Relaxed structures from a DFT study of the aqueous cleavage of the Si-N bond of Si(NH2)3-NHSiH3 (a cluster model of silicon nitride) by H3PO4; 3 further explicit waters

They can include metastable forms and fragments. Learned potentials proposed many of the starting structures.

The reactants' complex (19 H, 4 N, 7 O, 1 P and 2 Si atoms, singlet), relaxed in B3LYP-D4 in a continuum of water:
33
pbc="F F F"
N 1.478 0.277 -1.783
Si 0.399 -1.189 -1.545
N 1.373 -2.136 -0.479
N 0.064 -1.644 -3.143
N -1.031 -0.77 -0.752
Si -2.513 -0.192 -1.449
O 1.247 0.461 3.026
P 2.345 0.69 1.885
O 2.816 -0.775 1.441
O 3.508 1.378 2.519
O 1.685 1.355 0.69
O -2.478 1.669 2.129
O -0.607 2.72 0.476
O -1.036 -0.602 2.218
H 1.064 0.975 -2.413
H 1.635 0.747 -0.843
H 0.868 -2.856 0.044
H 2.196 -2.575 -0.899
H -0.584 -2.405 -3.337
H 0.767 -1.57 -3.876
H -1.011 -0.786 0.278
H -2.283 0.99 -2.32
H -3.413 0.187 -0.335
H -3.179 -1.231 -2.275
H 0.393 0.033 2.716
H 2.224 -1.236 0.769
H 2.405 0.05 -2.166
H -3.282 1.55 1.601
H -1.832 2.11 1.516
H -0.399 3.65 0.649
H 0.25 2.232 0.608
H -1.41 -1.279 2.8
H -1.663 0.17 2.25

The products' complex (19 H, 4 N, 7 O, 1 P and 2 Si atoms, singlet), relaxed in B3LYP-D4 in a continuum of water:
33
pbc="F F F"
N 1.62 1.362 -0.965
Si -0.335 1.339 -1.088
N -2.288 1.291 -1.223
N -0.257 2.156 -2.58
N -0.159 -1.519 2.275
Si -1.842 -1.188 2.586
O -0.021 -2.769 -0.619
P 0.274 -1.603 -1.703
O 1.77 -1.471 -1.758
O -0.472 -1.872 -2.971
O -0.344 -0.333 -0.97
O 1.415 0.718 1.925
O 3.151 -1.323 0.639
O -0.499 2.056 0.399
H 2.038 2.262 -1.218
H 1.914 1.157 -0.002
H -2.619 0.824 -2.074
H -2.717 2.222 -1.207
H -1.068 2.397 -3.142
H 1.742 1.038 2.779
H 0.175 1.788 1.062
H -2.367 -0.372 1.469
H -2.691 -2.406 2.711
H -1.931 -0.428 3.857
H 0.028 -1.973 1.374
H 2.042 0.631 -1.552
H -2.684 0.774 -0.433
H 0.822 -0.067 2.13
H -0.947 -3.062 -0.613
H 0.319 -2.054 3.003
H 2.654 -1.389 -0.211
H 0.608 2.454 -3.021
H 2.669 -0.641 1.143

An intermediate (19 H, 4 N, 7 O, 1 P and 2 Si atoms, singlet), relaxed in B3LYP-D4 in a continuum of water:
33
pbc="F F F"
N -0.599 -1.331 -1.379
Si -0.42 0.415 -0.482
N 0.789 0.857 -1.65
N -0.082 2.076 0.493
N -2.103 0.772 -0.615
Si -3.445 -0.002 -1.392
O 0.502 -0.287 3.342
P 1.098 -0.698 2.026
O 2.277 0.338 1.7
O 1.595 -2.113 1.897
O 0.028 -0.457 0.876
O -1.333 1.687 3.105
O 3.255 -0.208 -0.716
O 1.958 -2.683 -0.709
H -1.275 -1.947 -0.916
H 0.305 -1.833 -1.305
H 2.459 0.226 -1.119
H 0.764 0.418 -2.569
H -0.334 2.924 -0.025
H -0.596 2.094 1.394
H 1.828 -2.603 0.274
H -4.631 0.867 -1.209
H -3.726 -1.343 -0.814
H -3.202 -0.207 -2.844
H -2.386 1.647 -0.174
H -0.843 -1.309 -2.375
H 1.012 1.845 -1.768
H -0.669 0.965 3.265
H 2.223 -3.6 -0.875
H 3.03 -1.162 -0.791
H 2.756 0.134 0.84
H 0.91 2.162 0.737
H -1.144 2.356 3.778

An intermediate (19 H, 4 N, 7 O, 1 P and 2 Si atoms, singlet), relaxed in B3LYP-D4 in a continuum of water:
33
pbc="F F F"
N 0.693 -0.983 1.815
Si -0.106 0.332 0.997
N 1.434 1.49 1.287
N -1.156 1.486 1.697
N -1.64 -0.872 0.583
Si -3.027 -0.232 -0.375
O 1.343 1.721 -2.45
P 1.07 0.341 -1.923
O 2.456 -0.227 -1.354
O 0.449 -0.652 -2.872
O 0.128 0.441 -0.655
O 1.968 -2.558 -0.161
O 1.143 3.693 -0.615
O -0.525 -2.703 -1.433
H 1.444 -0.751 2.465
H 0.117 -1.71 2.236
H 1.585 1.743 2.268
H 2.301 1.054 0.957
H -0.817 2.336 2.138
H -2.099 1.27 2.006
H -1.997 -1.3 1.447
H -3.879 0.534 0.558
H -3.769 -1.395 -0.912
H -2.516 0.612 -1.466
H 1.336 2.371 0.746
H 2.368 -1.15 -0.967
H -0.232 -1.991 -2.066
H 1.576 -2.061 0.606
H 1.169 -2.848 -0.654
H 1.189 3.007 -1.335
H 0.231 4.018 -0.637
H -1.237 -1.655 0.031
H -1 -3.36 -1.962

An intermediate (19 H, 4 N, 7 O, 1 P and 2 Si atoms, singlet), relaxed in B3LYP-D4 in a continuum of water:
33
pbc="F F F"
N 0.84 -2.848 1.53
Si 0.063 -1.123 0.819
N -0.591 -2.026 -0.543
N -0.833 -0.972 2.286
N 1.682 -0.501 0.641
Si 2.128 1.077 0.119
O -1.456 2.121 -1.428
P -1.88 1.057 -0.34
O -2.491 1.937 0.819
O -0.563 0.437 0.174
O -2.886 0.074 -0.823
O -0.261 1.086 -3.49
O -0.713 3.366 2.123
O 0.79 -1.31 -2.813
H 1.412 -2.702 2.368
H 1.441 -3.317 0.846
H -1.493 -1.675 -0.871
H -0.656 -3.039 -0.463
H -1.291 -0.1 2.528
H -0.692 -1.56 3.101
H 2.464 -1.08 0.937
H 1.735 1.407 -1.272
H 1.625 2.178 0.988
H 3.615 1.14 0.188
H -0.994 1.719 -2.241
H -1.825 2.512 1.312
H 0.113 -3.523 1.789
H 0.128 0.199 -3.249
H -0.892 0.903 -4.203
H -0.737 4.309 1.895
H 0.156 3.058 1.81
H 0.339 -1.605 -1.961
H 1.723 -1.196 -2.578

An intermediate (19 H, 4 N, 7 O, 1 P and 2 Si atoms, singlet), relaxed in B3LYP-D4 in a continuum of water:
33
pbc="F F F"
N 0.863 -0.541 1.897
Si -0.103 0.608 0.79
N 1.495 1.647 0.544
N -0.91 1.875 1.563
N -1.646 -0.592 0.941
Si -2.967 -0.279 -0.266
O 0.762 0.914 -3.054
P 0.865 -0.219 -2.045
O 2.252 -0.356 -1.417
O 0.283 -1.541 -2.523
O -0.122 0.227 -0.808
O 2.259 -2.387 0.337
O -0.43 -2.931 -0.343
O 0.887 3.289 -1.792
H 1.53 -0.034 2.491
H 0.277 -1.084 2.541
H 1.913 2.058 1.384
H 2.201 1.058 0.073
H -1.852 1.818 1.936
H -0.5 2.794 1.704
H -2.024 -0.647 1.895
H -4.229 -0.692 0.386
H -2.699 -1.104 -1.455
H -2.997 1.161 -0.576
H 1.303 2.414 -0.131
H 2.355 -1.696 -0.378
H 0.812 2.439 -2.311
H 1.435 -1.25 1.356
H 1.421 -2.841 0.107
H -0.229 -2.475 -1.212
H -0.907 -3.742 -0.571
H -1.289 -1.543 0.712
H -0.01 3.653 -1.776

An intermediate (19 H, 4 N, 7 O, 1 P and 2 Si atoms, singlet), relaxed in B3LYP-D4 in a continuum of water:
33
pbc="F F F"
N -1.146 -0.723 -1.593
Si -0.377 0.46 -0.251
N 1.049 0.717 -1.433
N 0.616 1.485 1.048
N -1.641 1.603 -0.335
Si -3.112 1.724 -1.259
O 0.014 -1.561 3.12
P 0.648 -1.688 1.744
O 2.007 -0.991 1.637
O 0.643 -3.097 1.174
O -0.346 -0.842 0.743
O -0.871 0.951 3.49
O 3.037 -1.116 -0.775
O 0.84 -2.831 -1.525
H -0.486 -1.525 -1.707
H -1.321 -0.343 -2.53
H 1.444 1.663 -1.368
H 1.852 0.056 -1.244
H 1.471 0.961 1.296
H 0.881 2.44 0.783
H 0.735 -3.014 -0.552
H -4.024 0.584 -0.985
H -2.833 1.724 -2.718
H -3.766 2.994 -0.872
H -1.531 2.4 0.294
H -2.023 -1.145 -1.27
H 0.804 0.588 -2.422
H -0.547 0.008 3.43
H 1.684 -2.343 -1.555
H 3.968 -0.854 -0.808
H 2.764 -1.112 0.194
H 0.074 1.534 1.933
H -0.507 1.293 4.319
